Relaxed crystal structures

Na2SrZnSb2 (Pmc21), relaxed in r2SCAN+rVV10:
{"group": "Pmc2_1", "cell": {"a": 4.673, "b": 8.838, "c": 7.992}, "sites": [["Na", "2a", 0, 0.1581, 0], ["Na", "2b", 0.5, 0.0767, 0.3243], ["Sr", "2a", 0, 0.4494, 0.3494], ["Zn", "2b", 0.5, 0.3203, 0.6991], ["Sb", "2a", 0, 0.1707, 0.6189], ["Sb", "2b", 0.5, 0.3739, 0.0658]]}

Li2SrMgSb2 (P3m1), relaxed in r2SCAN:
{"group": "P3m1", "cell": {"a": 4.72, "c": 7.881}, "sites": [["Sr", "1a", 0, 0, 0], ["Li", "1a", 0, 0, 0.4344], ["Sb", "1b", "1/3", "2/3", 0.2663], ["Mg", "1b", "1/3", "2/3", 0.6293], ["Sb", "1c", "2/3", "1/3", 0.7373], ["Li", "1c", "2/3", "1/3", 0.3566]]}

Li2SrMgSb2 (P-3m1), relaxed in r2SCAN:
{"group": "P-3m1", "cell": {"a": 4.656, "c": 7.711}, "sites": [["Sr", "1a", 0, 0, 0], ["Mg", "1b", 0, 0, 0.5], ["Sb", "2d", "1/3", "2/3", 0.2742], ["Li", "2d", "1/3", "2/3", 0.6479]]}

NaSrSb (P4/nmm), relaxed in r2SCAN+rVV10:
{"group": "P4/nmm", "origin": 2, "cell": {"a": 4.785, "c": 8.343}, "sites": [["Na", "2a", 0.75, 0.25, 0], ["Sr", "2c", 0.25, 0.25, 0.6535], ["Sb", "2c", 0.25, 0.25, 0.2527]]}

KSrSb (P4/nmm), relaxed in r2SCAN:
{"group": "P4/nmm", "origin": 2, "cell": {"a": 4.915, "c": 9.309}, "sites": [["K", "2a", 0.75, 0.25, 0], ["Sr", "2c", 0.25, 0.25, 0.6322], ["Sb", "2c", 0.25, 0.25, 0.2757]]}

LiSrN (P4/nmm), relaxed in r2SCAN+rVV10:
{"group": "P4/nmm", "origin": 2, "cell": {"a": 3.701, "c": 6.058}, "sites": [["Li", "2a", 0.75, 0.25, 0], ["Sr", "2c", 0.25, 0.25, 0.6763], ["N", "2c", 0.25, 0.25, 0.2086]]}

LiSrN (P63/mmc), relaxed in r2SCAN+rVV10:
{"group": "P6_3/mmc", "cell": {"a": 3.712, "c": 7.208}, "sites": [["Sr", "2a", 0, 0, 0], ["N", "2c", "1/3", "2/3", 0.25], ["Li", "2d", "1/3", "2/3", 0.75]]}

Li2BaSrN2 (P-3m1), relaxed in r2SCAN+rVV10:
{"group": "P-3m1", "cell": {"a": 3.781, "c": 7.523}, "sites": [["Sr", "1a", 0, 0, 0], ["Ba", "1b", 0, 0, 0.5], ["N", "2d", "1/3", "2/3", 0.2338], ["Li", "2d", "1/3", "2/3", 0.7696]]}

Li2SrCaN2 (P4mm), relaxed in r2SCAN:
{"group": "P4mm", "cell": {"a": 3.565, "c": 6.221}, "sites": [["Li", "2c", 0.5, 0, 0], ["N", "1a", 0, 0, 0.2314], ["Sr", "1a", 0, 0, 0.6672], ["N", "1b", 0.5, 0.5, 0.8155], ["Ca", "1b", 0.5, 0.5, 0.3016]]}
